Relaxed surfaces of AlCr4B4 (Immm)

Miller indices refer to the conventional cell with roughly a = 2.9 Å, b = 18.7 Å, c = 2.9 Å. A slab's termination, or an adsorbate's site, needn't be the most stable one. Unless it was free, the lattice is the bulk crystal's, which may come from another functional.

A (010) slab (2 Al, 8 B and 8 Cr atoms), relaxed in PBEsol with the first 8 atoms held:
18
Lattice="2.8957 0 0 0 2.9055 0 0 0 31.3526" pbc="T T F"
B 1.448 0 11.632
B 0 0 12.621
Cr 1.448 1.453 13.219
Al 0 0 14.857
Cr 1.448 1.453 16.495
B 0 0 17.094
B 1.448 0 18.083
Cr 0 1.453 18.739
Cr 0 0 7.228
B 1.448 1.453 7.672
B 0 1.453 8.721
Cr 1.448 0 9.391
Cr 0 1.453 10.975
Cr 1.448 0 20.332
B 0 1.453 20.983
B 1.448 1.453 21.968
Cr 0 0 22.595
Al 1.448 1.453 24.236

A (010) slab (4 Al, 16 B and 16 Cr atoms), relaxed in PBEsol:
36
Lattice="2.8957 0 0 0 5.8111 0 0 0 32.9905" pbc="T T F"
Al 0 0 7.208
Cr 1.448 1.444 8.802
Cr 1.448 4.367 8.802
B 0 2.906 9.316
B 0 0 9.401
B 1.448 2.906 10.349
B 1.448 0 10.372
Cr 0 1.463 11.028
Cr 0 4.349 11.028
Cr 1.448 0 12.615
Cr 1.448 2.906 12.612
B 0 1.453 13.271
B 0 4.358 13.271
B 1.448 1.453 14.259
B 1.448 4.358 14.259
Cr 0 0 14.86
Cr 0 2.906 14.861
Al 1.448 1.453 16.495
Al 1.448 4.359 16.495
Cr 0 0 18.131
Cr 0 2.906 18.13
B 1.448 1.453 18.731
B 1.448 4.358 18.731
B 0 1.453 19.719
B 0 4.358 19.719
Cr 1.448 0 20.376
Cr 1.448 2.906 20.378
Cr 0 1.463 21.962
Cr 0 4.349 21.962
B 1.448 0 22.618
B 1.448 2.906 22.641
B 0 0 23.59
B 0 2.906 23.675
Cr 1.448 1.444 24.189
Cr 1.448 4.367 24.189
Al 0 0 25.782

A (121) slab (6 Al, 24 B and 24 Cr atoms), relaxed in PBEsol:
54
Lattice="4.1021 0 0 -0.0069 9.5775 0 0 0 25.2552" pbc="T T F"
B 0.035 7.41 7.164
B 1.017 3.456 7.342
Cr 2 8.047 7.382
Al 4.071 0.036 7.496
Cr 3.016 4.038 7.641
B 3.038 6.236 7.682
Cr 0.987 5.584 7.84
B 4.08 2.22 7.922
Cr 2.008 1.61 8.001
B 2.058 6.956 9.113
B 3.088 2.9 9.315
Cr 4.089 7.544 9.307
Cr 1.007 3.569 9.494
Al 2.042 9.14 9.643
Cr 3.083 5.131 9.744
B 1.032 5.769 9.92
Cr 0.006 1.17 9.978
B 2.052 1.736 10.094
B 0.006 6.507 11.142
B 1.041 2.49 11.324
Cr 2.053 7.095 11.271
Cr 3.09 3.134 11.448
Al 0.005 8.701 11.632
Cr 1.031 4.684 11.789
B 3.083 5.32 11.928
Cr 2.066 0.726 11.983
B 0.013 1.31 12.105
B 2.066 6.071 13.15
B 3.098 2.062 13.327
Cr 0.012 6.655 13.272
Cr 1.047 2.697 13.466
Al 2.067 8.258 13.623
Cr 3.091 4.247 13.807
B 1.038 4.891 13.931
Cr 0.026 0.286 13.985
B 2.073 0.874 14.113
B 0.027 5.646 15.161
B 1.046 1.612 15.335
Cr 2.073 6.211 15.277
Cr 3.098 2.25 15.512
Al 0.03 7.819 15.612
Cr 1.072 3.813 15.761
B 3.093 4.481 15.941
Cr 2.085 9.415 15.948
B 0.021 0.425 16.142
B 2.101 5.161 17.334
Cr 0.071 5.772 17.254
Cr 1.092 1.798 17.415
B 3.142 1.145 17.574
Cr 3.165 3.343 17.614
Al 2.109 7.345 17.759
B 1.062 3.925 17.914
Cr 0.072 8.912 17.874
B 2.037 9.549 18.092
